Relaxed structures: P21/c HfO2(10-1) on P41212 SiO2(100)

1 cell of HfO2(10-1) on 1 of SiO2(100), with [010] along [010]; the film is strained by +2.3% and −4.2% in the plane and +1.7% along its normal. The learned potential PET-MAD placed the film on the substrate, for up to three pairs of terminations. DFT then relaxed up to 6 Å on each side of the interface, with the rest of the substrate held and the rest of the film rigid, and the same atoms of each slab alone.

The strained slab of P21/c HfO2(10-1) alone (20 Hf and 40 O atoms), relaxed in r2SCAN+rVV10:
60
Lattice="4.9536 0 0 0 6.8552 0 0 0 33.6" pbc="T T F"
O 4.255 2.682 6.825
Hf 4.725 0.9 7.685
O 3.674 5.743 7.694
O 1.107 6.109 7.851
Hf 4.934 4.169 8.024
O 1.072 2.254 8.438
O 3.451 1.051 9.118
Hf 2.517 5.942 9.377
O 3.629 3.872 9.584
O 1.17 4.373 9.884
Hf 2.177 2.388 10.092
O 1.364 0.473 10.474
O 3.854 6.05 10.992
Hf 4.647 4.183 11.511
O 3.626 2.121 11.687
O 1.098 2.622 11.892
Hf 0.059 0.555 12.02
O 0.814 5.505 12.581
O 3.291 4.286 12.989
Hf 2.553 2.364 13.519
O 3.58 0.317 13.685
O 1.143 0.836 13.89
Hf 2.171 5.644 14.058
O 1.434 3.723 14.59
O 3.911 2.503 14.996
Hf 4.649 0.583 15.526
O 3.622 5.392 15.693
O 1.104 5.909 15.898
Hf 0.076 3.863 16.065
O 0.814 1.941 16.596
O 3.291 0.721 17.004
Hf 2.553 5.655 17.534
O 3.58 3.607 17.699
O 1.143 4.127 17.905
Hf 2.171 2.079 18.073
O 1.434 0.158 18.604
O 3.911 5.794 19.01
Hf 4.649 3.873 19.541
O 3.622 1.827 19.707
O 1.104 2.345 19.912
Hf 0.076 0.298 20.08
O 0.814 5.231 20.61
O 3.291 4.011 21.018
Hf 2.538 2.11 21.58
O 3.578 0.044 21.712
O 1.148 0.541 21.911
Hf 2.17 5.34 22.093
O 1.376 3.473 22.611
O 3.842 2.19 23.131
Hf 4.656 0.278 23.512
O 3.646 5.149 23.716
O 1.157 5.651 24.019
Hf 0.038 3.583 24.227
O 0.971 1.621 24.491
O 3.565 0.404 25.179
Hf 2.457 5.344 25.581
O 3.571 3.417 25.753
Hf 2.257 1.759 25.912
O 1.182 3.79 25.918
O 1.787 6.838 26.785

The interface (20 Hf, 72 O and 16 Si atoms), relaxed in r2SCAN+rVV10:
108
Lattice="4.9536 0 0 0 6.8552 0 0 0 53.76" pbc="T T F"
O 1.137 3.572 7.02
O 0.629 6.293 7.5
O 3.039 5.474 7.579
Si 1.492 4.84 7.783
Si 4.087 6.593 7.825
O 3.666 1.179 8.291
O 1.343 4.765 9.44
Si 3.437 1.758 9.816
O 1.906 2.177 10.012
O 4.392 3.012 10.1
Si 0.978 3.47 10.322
O 3.796 0.462 10.724
O 1.174 3.877 11.872
Si 3.989 0 12.267
O 0.569 6.405 12.477
O 3.046 5.591 12.605
Si 1.513 5.141 12.815
O 3.651 1.264 13.211
O 1.302 4.691 14.349
Si 3.441 1.714 14.744
O 1.908 2.164 14.954
O 4.385 2.978 15.082
Si 0.964 3.428 15.292
O 3.779 0.45 15.688
O 1.174 3.877 16.826
Si 3.989 0 17.221
O 0.569 6.405 17.431
O 3.046 5.591 17.559
Si 1.513 5.141 17.769
O 3.651 1.264 18.164
O 1.302 4.691 19.302
Si 3.441 1.714 19.698
O 1.908 2.164 19.908
O 4.385 2.978 20.036
Si 0.964 3.428 20.246
O 3.834 0.44 20.6
O 1.138 3.855 21.795
Si 4.002 6.76 22.106
O 3.096 5.446 22.301
O 0.599 6.398 22.382
Si 1.565 5.132 22.687
O 3.435 1.025 23.109
O 4.51 3.125 24.19
O 1.497 4.793 24.278
Si 3.548 1.855 24.473
O 2.062 2.312 24.93
Si 0.919 3.465 25.003
O 4.264 1.014 25.65
O 0.496 3.615 26.56
Hf 4.609 0.984 27.56
O 0.82 6.11 27.753
O 3.354 6.301 27.859
Hf 4.494 4.569 28.05
O 3.591 2.651 28.281
O 1.163 1.439 28.906
Hf 1.955 6.31 29.419
O 0.878 4.229 29.582
Hf 2.353 2.711 29.943
O 3.314 4.704 29.895
O 3.206 0.83 30.364
O 0.646 6.418 30.967
Hf 4.807 4.495 31.471
O 0.916 2.449 31.609
O 3.425 2.933 31.836
Hf 4.447 0.924 31.986
O 3.694 5.853 32.527
O 1.218 4.633 32.935
Hf 1.955 2.712 33.465
O 0.928 0.664 33.631
O 3.365 1.184 33.836
Hf 2.337 5.991 34.004
O 3.074 4.07 34.535
O 0.597 2.851 34.941
Hf 4.813 0.93 35.472
O 0.887 5.739 35.639
O 3.404 6.257 35.844
Hf 4.433 4.21 36.011
O 3.694 2.288 36.542
O 1.218 1.068 36.95
Hf 1.955 6.002 37.48
O 0.928 3.955 37.645
O 3.365 4.474 37.851
Hf 2.337 2.427 38.019
O 3.074 0.506 38.55
O 0.597 6.141 38.956
Hf 4.813 4.221 39.487
O 0.887 2.174 39.653
O 3.404 2.692 39.858
Hf 4.433 0.646 40.026
O 3.694 5.579 40.556
O 1.218 4.359 40.964
Hf 1.971 2.457 41.526
O 0.93 0.391 41.657
O 3.36 0.889 41.857
Hf 2.339 5.687 42.039
O 3.132 3.82 42.557
O 0.666 2.538 43.077
Hf 4.806 0.626 43.458
O 0.863 5.496 43.662
O 3.352 5.999 43.965
Hf 4.47 3.931 44.173
O 3.538 1.969 44.437
O 0.944 0.752 45.125
Hf 2.051 5.691 45.527
O 0.937 3.765 45.699
Hf 2.251 2.107 45.858
O 3.326 4.137 45.864
O 2.721 0.33 46.731
